Relaxed structures from a DFT study of these cases:
- an O vacancy near the interface of amorphous Al2O3 on amorphous InGa3Zn2O8
- an O vacancy with added N near the interface of amorphous Al2O3 on amorphous InGa3Zn2O8

They can include metastable forms and reference structures, such as a clean host or a free molecule. Learned potentials proposed many of the starting structures, and made any amorphous part.

A periodic cell (Al52Ga30In10NO157Zn20, net moment 1 μB), relaxed in r2SCAN:
270
Lattice="11 0 0 0 11 0 0 0 25.3497" pbc="T T T"
Ga 8.359 3.893 0.229
O 7.859 9.37 0.233
O 0.28 9.897 0.28
In 2.507 3.896 0.429
Zn 7.549 0.324 0.709
Zn 3.603 0.68 0.684
O 5.614 7.185 0.755
Ga 9.579 9.085 0.931
Ga 5.537 5.228 0.964
Ga 3.417 7.328 1.015
O 5.776 3.188 1.208
O 3.678 5.459 1.166
O 8.932 5.454 1.169
O 1.499 7.717 1.208
In 10.965 6.18 1.256
O 8.973 2.816 1.617
O 2.981 2.292 1.681
Zn 10.919 2.862 1.695
O 3.285 10.105 1.73
O 0.355 0.98 1.758
Zn 1.435 9.704 1.899
O 8.975 10.55 2.137
O 6.264 0.35 2.183
O 0.768 4.46 2.336
O 9.854 7.792 2.335
Ga 6.03 2.094 2.621
O 6 5.499 2.806
Zn 8.291 6.405 2.776
O 3.913 7.817 2.783
O 7.246 7.995 3.121
Ga 10.282 0.374 3.154
Zn 8.681 3.688 3.27
Ga 5.607 7.28 3.317
Ga 2.812 2.012 3.461
Ga 3.839 9.864 3.452
In 7.276 10.011 3.471
O 0.371 9.828 3.598
O 4.639 2.538 3.869
O 7.273 2.457 3.94
Zn 4.758 4.572 3.902
O 0.942 6.716 3.887
Ga 10.703 8.07 3.964
O 2.852 0.345 4.133
Ga 1.256 4.811 4.085
O 10.012 1.852 4.276
O 8.718 5.243 4.314
Zn 2.789 7.136 4.334
O 5.405 9.779 4.402
O 1.745 2.945 4.587
O 3.098 5.207 4.682
O 8.649 10.683 4.926
O 2.935 8.918 5.042
Zn 1.587 10.352 5.129
Ga 8.312 1.529 5.2
O 5.134 7.228 5.151
Ga 5.485 2.458 5.565
O 5.901 4.266 5.62
O 10.035 8.003 5.645
O 0.52 4.697 5.836
Zn 10.716 2.895 5.856
Ga 4.605 8.858 5.973
O 6.656 1.158 6.116
In 7.811 4.989 6.222
Zn 4.803 5.858 6.396
O 8.764 2.869 6.488
In 2.439 3.86 6.539
Zn 10.747 6.329 6.595
O 4.049 2.438 6.744
In 9.125 9.582 6.69
O 0.541 10.3 6.69
O 4.528 10.455 6.995
O 7.089 9.174 7.209
O 0.959 2.45 7.442
Ga 6.306 10.819 7.375
O 9.19 5.749 7.496
O 1.339 7.054 7.477
O 6.31 6.031 7.638
O 3.649 5.094 7.744
Zn 1.507 0.578 7.773
O 4.209 8.058 7.787
Ga 0.854 8.747 7.765
O 8.867 0.261 8.069
Ga 4.45 1.926 8.458
In 8.041 2.214 8.46
O 10.117 8.865 8.48
O 6.129 1.164 8.7
Zn 2.9 6.715 8.693
Ga 3.858 9.797 8.678
In 6.181 7.834 8.769
O 3.152 0.751 8.911
Ga 5.444 4.839 8.923
O 2.019 9.562 8.883
O 7.123 3.998 9.028
Ga 0.372 2.746 9.212
Zn 8.776 5.124 9.256
O 9.646 3.223 9.515
O 5.481 9.702 9.637
O 0.255 0.884 9.713
O 4.515 3.303 9.668
O 1.636 3.968 9.788
Ga 9.603 10.927 9.772
Ga 9.511 7.913 9.923
O 4.861 6.304 9.954
O 7.785 7.337 9.975
Zn 1.908 0.064 10.376
O 10.069 6.235 10.369
Zn 6.309 0.234 10.559
O 8.217 0.989 10.553
O 2.124 6.956 10.611
Ga 3.089 3.356 10.816
O 9.826 9.48 10.991
In 0.777 5.426 11.143
O 2.988 9.814 11.317
O 2.458 1.77 11.53
In 9.141 2.588 11.648
Zn 7.845 6.322 11.719
Ga 4.441 6.377 11.754
O 0.014 3.534 11.944
Ga 2.197 8.304 11.905
O 5.311 1.027 12.035
O 3.519 4.691 12.037
O 8.162 4.452 12.077
O 6.084 6.905 12.408
Zn 3.685 0.163 12.52
O 10.315 1.102 12.824
Ga 1.097 1.561 12.815
Ga 9.866 9.108 12.843
O 8.511 7.848 12.945
O 3.504 7.483 12.97
O 0.643 8.335 13.013
O 0.625 5.659 13.275
Ga 6.176 1.857 13.386
O 1.984 0.072 13.506
Ga 6.755 8.246 13.531
O 8.021 2.076 13.566
O 5.974 3.675 13.651
Al 0.102 4.049 13.66
Zn 4.093 4.143 13.764
Al 7.778 4.113 13.778
O 6.582 10.045 13.762
O 1.339 2.866 14.063
Al 0.709 7.058 14.293
O 9.728 10.03 14.43
Ga 9.446 0.941 14.567
N 9.508 3.946 14.59
O 7.527 5.652 14.751
Al 3.765 7.513 14.803
O 4.235 5.72 15.01
O 5.534 1.367 15.104
O 5.786 7.634 15.084
O 3.393 9.309 15.088
Al 2.034 10.488 15.146
O 2.118 6.803 15.267
O 10.339 7.286 15.349
Al 6.503 10.852 15.3
O 3.341 3.44 15.506
Al 5.911 5.808 15.608
Al 1.503 2.535 15.845
Al 8.759 6.529 15.775
O 8.091 0.382 15.91
O 10.565 1.904 15.869
Al 2.603 5.147 15.897
O 2.334 0.974 16.037
Al 9.98 9.014 15.951
O 0.71 9.673 16.042
O 0.938 4.294 16.143
O 8.287 8.26 16.094
Al 4.842 2.705 16.161
Al 9.842 3.542 16.43
O 5.88 4.14 16.455
O 5.774 9.829 16.508
Al 6.611 8.238 16.743
Al 4.112 9.382 16.726
O 9.036 5.18 16.929
O 8.145 2.856 17.017
O 4.145 7.675 17.03
O 6.771 6.393 17.153
Al 7.377 4.412 17.378
Al 8.053 1.191 17.496
O 2.75 5.333 17.64
O 2.961 10.216 17.643
O 4.411 1.958 17.661
O 1.638 2.531 17.815
Al 1.21 9.634 17.777
Al 2.779 1.039 17.925
O 10.28 9.119 18.106
O 10.392 3.459 18.224
Al 1.276 4.361 18.215
Al 2.98 7.006 18.17
O 1.504 7.969 18.229
O 6.623 0.604 18.341
O 9.46 0.806 18.496
O 6.929 8.551 18.468
O 0.985 0.205 18.612
Al 0.024 1.808 18.579
O 0.208 5.745 18.555
Al 7.342 6.849 18.936
Al 10.855 7.441 18.947
Al 9.565 5.068 18.96
O 7.593 4.805 19.09
O 9.089 6.879 19.08
Al 5.236 1.563 19.217
Al 6.472 10.069 19.402
Al 9.554 10.239 19.359
O 3.506 0.943 19.672
O 4.822 9.363 19.676
O 3.549 6.835 19.809
O 1.95 4.267 20.035
O 6.059 2.926 20.129
O 6.048 6.458 20.092
O 8.057 10.069 20.242
O 0.555 1.889 20.289
Al 1.076 0.144 20.5
Al 6.229 4.716 20.527
O 5.82 0.478 20.639
O 2.203 9.745 20.602
O 9.874 4.713 20.681
O 0.29 7.496 20.669
Al 4.996 7.841 20.665
Al 3.875 10.483 20.691
Al 3.016 5.493 20.8
O 10.532 10.312 20.792
Al 1.397 3.062 21.227
O 4.45 4.61 21.382
Al 6.659 1.84 21.488
Al 0.139 5.833 21.541
Al 1.829 8.147 21.541
O 6.343 8.58 21.644
O 1.897 6.248 21.936
O 3.683 8.213 21.914
Al 7.702 9.57 21.911
O 8.338 2.351 21.983
O 7.27 4.889 22.035
O 2.767 2.457 22.246
Al 8.959 4.224 22.151
O 1.103 0.382 22.299
O 0.504 3.992 22.4
O 4.01 10.944 22.495
Al 10.718 10.168 22.61
Al 4.206 3.406 22.663
O 9.188 9.055 22.74
O 5.705 2.479 22.848
O 9.868 6.041 22.772
O 7.197 0.095 22.875
O 0.902 8.811 23.047
Al 2.571 0.836 23.054
Al 8.526 1.357 23.47
Al 6.651 5.767 23.455
O 5.075 6.385 23.46
Al 4.286 7.907 23.509
Al 5.465 10.8 23.54
Al 9.322 7.47 23.564
O 10.029 0.479 23.889
O 9.322 3.78 23.948
Al 0.088 3.978 24.075
O 7.653 7.107 24.061
O 5.45 9.143 24.173
O 4.093 3.492 24.427
O 2.16 0.571 24.711
O 2.953 8.011 24.658
Al 5.756 2.608 24.769
O 6.688 4.574 24.832
Al 1.125 8.38 24.793
O 5.178 0.873 24.909
O 7.585 1.926 24.874
O 0.965 5.177 25.009
O 10.334 7.699 25.006
O 0.556 2.606 25.091
Al 6.648 8.192 25.086
Al 0.446 0.757 25.234

A periodic cell (Al52Ga30In10NO157Zn20, charge +1), relaxed in r2SCAN:
270
Lattice="11 0 0 0 11 0 0 0 25.3497" pbc="T T T"
Ga 8.337 3.895 0.23
O 7.842 9.379 0.221
O 0.257 9.906 0.281
In 2.49 3.906 0.431
Zn 7.529 0.324 0.714
Zn 3.576 0.683 0.687
O 5.585 7.197 0.73
Ga 9.561 9.093 0.924
Ga 5.519 5.237 0.961
Ga 3.408 7.342 1.011
O 5.765 3.194 1.209
O 3.661 5.469 1.164
O 8.919 5.46 1.151
In 10.952 6.189 1.249
O 1.487 7.725 1.2
O 8.959 2.82 1.613
O 2.966 2.299 1.677
Zn 10.908 2.869 1.7
O 3.273 10.1 1.723
O 0.341 0.987 1.758
Zn 1.421 9.709 1.893
O 8.955 10.554 2.133
O 6.248 0.357 2.191
O 0.753 4.47 2.338
O 9.837 7.795 2.324
Ga 6.016 2.102 2.621
O 5.987 5.515 2.799
Zn 8.271 6.417 2.752
O 3.9 7.823 2.787
Ga 10.262 0.381 3.145
O 7.228 8.006 3.109
Zn 8.67 3.702 3.26
Ga 5.593 7.291 3.328
Ga 3.831 9.869 3.444
Ga 2.8 2.024 3.457
In 7.264 10.019 3.475
O 0.35 9.833 3.583
O 7.254 2.479 3.943
O 4.625 2.556 3.866
Zn 4.74 4.587 3.889
O 0.926 6.726 3.895
Ga 10.683 8.078 3.952
O 2.849 0.355 4.122
Ga 1.243 4.822 4.085
O 9.999 1.868 4.259
O 8.72 5.262 4.293
Zn 2.772 7.148 4.341
O 5.393 9.792 4.405
O 1.733 2.952 4.589
O 3.087 5.216 4.687
O 8.639 10.707 4.922
O 2.921 8.932 5.044
Zn 1.567 10.364 5.093
Ga 8.307 1.553 5.191
O 5.124 7.243 5.161
Ga 5.489 2.481 5.552
O 5.902 4.29 5.61
O 10.016 8.026 5.633
Zn 10.734 2.886 5.829
O 0.516 4.702 5.843
Ga 4.589 8.88 5.97
O 6.658 1.19 6.129
In 7.818 5.013 6.192
Zn 4.814 5.861 6.395
O 8.77 2.891 6.48
In 2.441 3.88 6.534
Zn 10.741 6.351 6.557
O 4.054 2.463 6.739
In 9.127 9.617 6.685
O 0.52 10.337 6.655
O 4.518 10.478 6.998
O 7.091 9.2 7.192
O 0.963 2.428 7.425
O 1.342 7.085 7.414
Ga 6.298 10.837 7.368
O 9.185 5.784 7.48
O 6.322 6.035 7.641
Zn 1.591 0.578 7.7
Ga 0.856 8.775 7.708
O 3.654 5.112 7.753
O 4.212 8.079 7.79
O 8.862 0.281 8.104
Ga 4.468 1.954 8.45
In 8.033 2.236 8.437
O 10.136 8.881 8.45
Zn 2.896 6.75 8.63
O 6.139 1.18 8.704
In 6.191 7.855 8.74
Ga 3.866 9.818 8.688
O 2.014 9.633 8.807
O 3.163 0.797 8.92
Ga 5.457 4.86 8.937
O 7.13 4.011 9.071
Ga 0.357 2.716 9.178
Zn 8.798 5.106 9.211
O 9.643 3.228 9.506
O 5.491 9.716 9.625
O 4.524 3.319 9.675
O 0.226 0.916 9.8
O 1.62 3.936 9.767
Ga 9.588 10.964 9.806
Ga 9.521 7.957 9.886
O 4.931 6.328 9.983
O 7.777 7.474 9.996
Zn 1.896 0.083 10.338
O 10.015 6.258 10.374
Zn 6.324 0.227 10.547
O 2.095 7.013 10.484
O 8.21 1.013 10.614
Ga 3.078 3.341 10.795
In 0.79 5.461 11.013
O 9.839 9.504 10.992
O 3.009 9.832 11.243
O 2.447 1.765 11.553
Zn 7.941 6.382 11.64
In 9.131 2.619 11.662
Ga 4.539 6.34 11.777
Ga 2.261 8.296 11.813
O 10.942 3.615 11.944
O 3.488 4.716 11.979
O 5.335 0.959 12.054
O 8.19 4.511 12.084
Zn 3.684 0.13 12.5
O 6.181 6.764 12.509
Ga 1.092 1.475 12.833
Ga 9.914 9.101 12.834
O 10.27 1.147 12.915
O 3.582 7.51 12.915
O 0.701 8.359 12.918
O 8.588 7.811 12.956
O 0.943 5.685 13.118
Ga 6.145 1.822 13.404
O 1.997 0.011 13.522
O 5.726 3.634 13.513
O 7.965 2.341 13.646
Al 0.289 4.137 13.576
Al 7.415 4.147 13.584
Ga 6.847 8.193 13.561
Zn 3.873 4.127 13.733
O 6.635 9.994 13.777
O 1.377 2.828 14.017
Al 0.839 7.075 14.158
O 9.743 9.991 14.45
Ga 9.5 0.887 14.655
O 7.613 5.399 14.823
Al 3.845 7.531 14.774
O 4.271 5.707 14.975
O 5.499 1.336 15.11
N 10.305 4.539 15.075
O 5.882 7.559 15.097
O 3.503 9.321 15.088
O 2.188 6.854 15.213
O 10.51 7.294 15.246
Al 2.105 10.457 15.185
Al 6.484 10.807 15.305
O 3.231 3.493 15.548
Al 5.938 5.765 15.64
Al 9.122 6.212 15.638
Al 1.442 2.532 15.815
O 8.07 0.399 15.886
O 10.536 1.934 15.914
O 0.732 4.417 15.875
Al 2.658 5.245 15.863
Al 10.035 8.907 15.925
O 2.312 0.999 16.02
O 0.741 9.655 16.039
O 8.424 7.995 16.084
Al 4.765 2.69 16.155
O 5.83 4.086 16.442
O 5.853 9.724 16.51
Al 9.725 3.494 16.57
Al 6.769 8.14 16.736
Al 4.175 9.319 16.777
O 8.077 2.845 17.035
O 4.078 7.607 17.004
O 8.955 5.154 17.104
O 6.651 6.315 17.241
Al 7.287 4.428 17.441
Al 8 1.165 17.506
O 2.596 5.315 17.601
O 2.961 10.207 17.574
O 4.366 1.947 17.657
O 1.592 2.616 17.737
Al 1.21 9.616 17.774
Al 2.746 1.031 17.901
O 10.278 9.105 18.114
Al 2.926 6.983 18.173
O 6.577 0.57 18.335
O 10.378 3.448 18.275
O 1.472 7.957 18.257
Al 1.252 4.354 18.404
O 9.445 0.796 18.462
O 6.973 8.52 18.471
O 1.005 0.228 18.561
Al 0.004 1.789 18.562
O 0.164 5.735 18.593
Al 9.503 5.077 19.011
Al 7.311 6.819 18.989
Al 10.814 7.44 18.992
Al 5.196 1.535 19.216
O 7.537 4.764 19.167
O 9.054 6.871 19.185
Al 9.54 10.234 19.345
Al 6.451 10.011 19.426
O 4.767 9.328 19.591
O 3.456 0.927 19.654
O 3.522 6.781 19.794
O 6.013 2.878 20.149
O 1.957 4.251 20.094
O 6.012 6.438 20.138
O 8.052 10.125 20.233
O 0.575 1.894 20.254
Al 1.091 0.146 20.481
O 5.75 0.425 20.626
Al 6.194 4.682 20.562
Al 4.96 7.831 20.633
O 2.192 9.735 20.584
O 9.865 4.689 20.714
O 0.273 7.483 20.703
Al 3.877 10.467 20.674
O 10.54 10.319 20.761
Al 3.014 5.496 20.864
Al 1.386 3.025 21.273
O 4.436 4.587 21.409
Al 6.63 1.776 21.501
O 6.322 8.657 21.523
Al 0.122 5.82 21.586
Al 1.804 8.153 21.551
O 3.67 8.208 21.889
Al 7.692 9.599 21.893
O 8.312 2.343 21.963
O 1.883 6.254 21.971
O 7.243 4.871 22.056
Al 8.916 4.192 22.154
O 1.087 0.403 22.275
O 2.764 2.433 22.261
O 0.513 3.989 22.421
O 3.985 10.922 22.491
Al 10.702 10.186 22.593
Al 4.198 3.379 22.682
O 9.172 9.065 22.718
O 7.17 0.126 22.841
O 9.852 6.026 22.809
O 5.685 2.442 22.858
O 0.891 8.838 23.044
Al 2.556 0.812 23.057
O 5.058 6.396 23.427
Al 8.525 1.397 23.476
Al 6.63 5.772 23.458
Al 4.263 7.913 23.497
Al 5.443 10.81 23.534
Al 9.304 7.48 23.558
O 10.017 0.491 23.875
O 9.3 3.726 23.939
O 7.629 7.126 24.036
Al 0.064 3.976 24.086
O 5.452 9.141 24.126
O 4.085 3.489 24.438
O 2.938 8.027 24.649
O 2.136 0.556 24.71
Al 5.737 2.595 24.782
O 6.674 4.588 24.836
Al 1.108 8.397 24.791
O 5.156 0.861 24.918
O 7.56 1.923 24.878
O 0.943 5.178 25.011
O 10.318 7.714 24.997
O 0.546 2.607 25.096
Al 6.631 8.203 25.073
Al 0.427 0.761 25.238

A periodic cell (Al52Ga30In10NO157Zn20, charge +1), relaxed in r2SCAN:
270
Lattice="11 0 0 0 11 0 0 0 25.3497" pbc="T T T"
Ga 8.359 3.92 0.248
O 7.864 9.393 0.224
O 0.274 9.91 0.286
In 2.491 3.907 0.475
Zn 7.584 0.347 0.736
Zn 3.588 0.675 0.675
O 5.588 7.201 0.719
Ga 9.579 9.092 0.935
Ga 5.526 5.233 0.97
Ga 3.437 7.352 0.988
O 5.782 3.184 1.214
O 3.673 5.476 1.163
O 8.952 5.466 1.175
O 1.513 7.735 1.187
In 10.982 6.2 1.266
O 8.948 2.816 1.621
O 2.976 2.276 1.68
Zn 10.894 2.859 1.709
O 3.281 10.102 1.722
O 0.348 0.983 1.773
Zn 1.43 9.705 1.907
O 8.975 10.555 2.144
O 6.26 0.337 2.174
O 0.788 4.447 2.316
O 9.855 7.801 2.336
Ga 6.018 2.077 2.621
O 5.998 5.505 2.799
Zn 8.294 6.397 2.785
O 3.92 7.822 2.772
O 7.245 7.994 3.094
Ga 10.28 0.371 3.172
Zn 8.658 3.664 3.293
Ga 5.609 7.282 3.327
Ga 3.838 9.85 3.443
Ga 2.803 1.989 3.459
In 7.273 10.007 3.474
O 0.367 9.824 3.609
O 4.627 2.523 3.861
Zn 4.765 4.557 3.895
O 0.929 6.706 3.851
O 7.255 2.427 3.952
Ga 10.698 8.068 3.973
O 2.847 0.324 4.136
Ga 1.254 4.801 4.069
O 9.991 1.856 4.282
O 8.701 5.228 4.322
Zn 2.781 7.123 4.295
O 5.403 9.76 4.397
O 1.734 2.932 4.577
O 3.094 5.199 4.659
O 8.655 10.666 4.931
O 2.934 8.89 5.035
Zn 1.591 10.319 5.138
Ga 8.299 1.507 5.221
O 5.142 7.21 5.15
Ga 5.479 2.426 5.554
O 5.884 4.237 5.614
O 10.048 8 5.664
O 0.514 4.697 5.817
Zn 10.681 2.916 5.854
Ga 4.603 8.837 5.967
O 6.642 1.124 6.122
In 7.79 4.974 6.233
Zn 4.783 5.834 6.381
O 8.748 2.852 6.506
In 2.433 3.838 6.504
Zn 10.737 6.309 6.603
O 4.027 2.405 6.717
In 9.107 9.56 6.701
O 0.551 10.282 6.712
O 4.526 10.424 6.999
O 7.08 9.13 7.209
O 0.936 2.459 7.438
Ga 6.308 10.784 7.393
O 9.179 5.736 7.499
O 1.294 7.047 7.518
O 6.298 5.995 7.612
Zn 1.499 0.599 7.726
O 3.622 5.066 7.726
O 4.199 8.023 7.773
Ga 0.831 8.746 7.806
O 8.799 0.235 8.07
Ga 4.419 1.886 8.428
In 8.015 2.197 8.483
O 10.098 8.923 8.557
O 6.097 1.143 8.701
Zn 2.886 6.694 8.653
Ga 3.846 9.753 8.674
In 6.172 7.786 8.76
O 3.109 0.714 8.867
Ga 5.436 4.793 8.9
O 7.121 3.986 9.029
O 2.024 9.468 8.955
Ga 0.339 2.714 9.197
Zn 8.803 5.12 9.268
O 9.634 3.217 9.55
O 4.474 3.268 9.636
O 5.486 9.665 9.614
O 0.205 0.843 9.695
Ga 9.55 10.88 9.776
O 1.554 3.931 9.867
O 4.897 6.252 9.926
Ga 9.504 7.869 9.947
O 7.793 7.23 9.962
Zn 1.881 0.052 10.339
O 10.182 6.237 10.319
Zn 6.29 0.208 10.543
O 8.191 0.992 10.552
O 2.306 6.899 10.685
Ga 3.065 3.33 10.797
O 9.624 9.427 11.058
In 0.793 5.397 11.245
O 3.016 9.856 11.301
O 2.398 1.752 11.496
In 9.12 2.617 11.649
Zn 7.525 6.233 11.64
Ga 4.207 6.441 11.647
Ga 2.189 8.375 11.872
O 5.295 0.999 12.013
O 8.039 4.451 12.029
O 3.446 4.687 12.002
O 10.833 3.684 12.199
O 5.908 7.117 12.24
Zn 3.642 0.215 12.516
O 10.276 1.086 12.769
Ga 1.044 1.563 12.799
O 0.613 8.373 12.907
Ga 9.81 9.074 12.886
O 3.397 7.523 13.022
O 8.479 7.703 13.227
O 0.832 5.708 13.338
Ga 6.167 1.817 13.361
O 1.955 0.08 13.507
Ga 6.593 8.29 13.478
O 8.011 2.156 13.58
O 5.865 3.615 13.573
Zn 4.018 4.143 13.724
Al 7.635 4.136 13.723
O 6.611 10.081 13.743
Al 0.173 4.192 13.935
O 1.39 2.855 14
Al 0.818 7.177 14.245
O 9.73 10.059 14.424
Ga 9.435 0.949 14.518
O 7.245 5.743 14.471
N 9.348 4.3 14.7
Al 3.733 7.567 14.823
Al 8.71 6.779 14.938
O 4.147 5.739 14.97
O 5.529 1.35 15.095
O 5.691 7.685 15.058
O 3.418 9.364 15.113
Al 2.053 10.521 15.149
O 10.378 7.427 15.166
Al 6.513 10.851 15.307
O 2.1 6.92 15.375
O 3.31 3.466 15.519
Al 5.819 5.844 15.545
O 10.607 1.904 15.779
Al 1.584 2.556 15.771
O 0.852 4.323 15.838
Al 2.546 5.201 15.848
O 8.099 0.412 15.887
O 8.27 8.265 15.946
O 2.381 0.999 16.04
O 9.08 5.17 16.036
Al 9.986 9.037 15.956
O 0.725 9.713 16.036
Al 4.834 2.711 16.113
O 5.899 4.133 16.311
Al 9.918 3.467 16.36
O 5.81 9.822 16.526
Al 6.657 8.21 16.693
Al 4.139 9.389 16.754
O 8.218 2.908 16.893
O 4.138 7.676 17.044
Al 7.438 4.491 17.113
O 6.767 6.352 17.055
Al 8.064 1.256 17.449
O 4.423 2.013 17.647
O 2.666 5.33 17.599
O 2.98 10.237 17.655
O 1.631 2.612 17.757
Al 1.23 9.662 17.762
Al 2.798 1.071 17.907
O 10.393 3.519 18.147
Al 2.955 7.005 18.149
O 10.264 9.149 18.059
O 1.493 7.992 18.238
O 6.643 0.656 18.303
Al 1.314 4.371 18.342
O 6.955 8.494 18.426
O 9.468 0.86 18.457
Al 0.03 1.842 18.541
O 0.199 5.74 18.539
O 0.998 0.254 18.576
O 7.829 4.832 18.781
Al 7.385 6.763 18.843
Al 10.855 7.457 18.939
Al 9.606 5.061 19.075
O 9.128 6.883 19.079
Al 5.255 1.61 19.194
Al 6.49 10.064 19.312
Al 9.553 10.277 19.315
O 3.513 0.984 19.648
O 4.846 9.371 19.631
O 3.566 6.798 19.777
O 6.075 6.361 20.007
O 6.089 2.986 20.126
O 1.951 4.291 20.084
O 0.56 1.941 20.248
O 8.051 10.094 20.186
Al 1.081 0.177 20.47
O 5.814 0.511 20.595
Al 5.031 7.824 20.599
O 2.215 9.78 20.579
Al 6.075 4.714 20.675
O 9.897 4.681 20.747
O 0.31 7.489 20.663
O 10.536 10.337 20.746
Al 3.901 10.509 20.652
Al 2.997 5.539 20.85
Al 1.388 3.061 21.269
O 4.395 4.61 21.439
Al 6.656 1.842 21.491
Al 1.834 8.19 21.535
Al 0.149 5.857 21.61
O 6.385 8.518 21.571
O 3.708 8.214 21.857
Al 7.696 9.567 21.855
O 8.329 2.368 21.996
O 1.9 6.297 21.982
O 7.245 4.904 22.057
Al 8.927 4.227 22.193
O 1.086 0.425 22.261
O 2.762 2.445 22.258
O 0.549 4.031 22.441
O 4.012 10.945 22.467
Al 10.708 10.196 22.582
Al 4.174 3.393 22.72
O 9.182 9.075 22.701
O 7.178 0.104 22.822
O 5.693 2.495 22.843
O 9.838 6.07 22.778
Al 2.564 0.814 23.041
O 0.906 8.857 23.03
O 5.067 6.383 23.415
Al 8.512 1.343 23.465
Al 6.65 5.795 23.489
Al 4.288 7.912 23.47
Al 5.458 10.812 23.529
Al 9.307 7.508 23.566
O 10.024 0.481 23.87
O 9.322 3.802 23.963
Al 0.089 3.979 24.105
O 7.646 7.136 24.073
O 5.463 9.146 24.123
O 4.085 3.489 24.466
O 2.957 8.031 24.623
O 2.145 0.553 24.694
Al 5.753 2.601 24.786
O 6.69 4.593 24.849
Al 1.128 8.407 24.782
O 5.157 0.875 24.893
O 7.575 1.916 24.864
O 0.964 5.184 25.022
O 10.338 7.723 24.994
O 0.544 2.599 25.104
Al 6.642 8.225 25.09
Al 0.441 0.757 25.245
